Relaxed crystal structures

LiAuGeO4 (Imma), relaxed in r2SCAN:
{"group": "Imma", "cell": {"a": 5.553, "b": 5.868, "c": 10.066}, "sites": [["Li", "4e", 0, 0.25, 0.3762], ["Au", "4a", 0, 0, 0], ["Ge", "4d", 0.25, 0.25, 0.75], ["O", "8h", 0, -0.0372, 0.2656], ["O", "8i", 0.2338, 0.25, -0.0477]]}

LiGeIrO4 (Imma), relaxed in PBEsol:
{"group": "Imma", "cell": {"a": 5.773, "b": 6.212, "c": 8.398}, "sites": [["Li", "4e", 0, 0.25, 0.3756], ["Ir", "4a", 0, 0, 0], ["Ge", "4d", 0.25, 0.25, 0.75], ["O", "8h", 0, -0.0374, 0.2426], ["O", "8i", 0.2278, 0.25, -0.0243]]}
